Relaxed crystal structures

RbAuBr4 (C2/c), relaxed in PBE:
{"group": "C2/c", "cell": {"a": 13.298, "b": 6.341, "c": 10.968, "beta": 101.74}, "sites": [["Rb", "4e", 0, 0.242, 0.25], ["Au", "4c", 0.25, 0.25, 0], ["Br", "8f", 0.0616, 0.2539, 0.9313], ["Br", "8f", 0.2349, 0.0297, 0.6526]]}

Rb2PtTe2 (Immm), relaxed in PBE:
{"group": "Immm", "cell": {"a": 4.065, "b": 8.202, "c": 10.92}, "sites": [["Pt", "2a", 0, 0, 0], ["Te", "4h", 0.5, 0.2125, 0], ["Rb", "4j", 0.5, 0, 0.2966]]}

RbNdTe2 (R-3m), relaxed in PBE:
{"group": "R-3m", "cell": {"a": 4.651, "c": 25.732}, "sites": [["Rb", "3a", 0, 0, 0], ["Nd", "3b", 0, 0, 0.5], ["Te", "6c", 0, 0, 0.235]]}

Rb2PdCl6 (Fm-3m), relaxed in PBE:
{"group": "Fm-3m", "cell": {"a": 10.202}, "sites": [["Rb", "8c", 0.25, 0.25, 0.25], ["Pd", "4a", 0, 0, 0], ["Cl", "24e", 0.2301, 0, 0]]}

RbSbCl6 (R-3), relaxed in PBE:
{"group": "R-3", "cell": {"a": 10.402, "c": 8.625}, "sites": [["Sb", "3a", 0, 0, 0], ["Rb", "3b", 0, 0, 0.5], ["Cl", "18f", 0.1513, 0.2113, 0.1642]]}
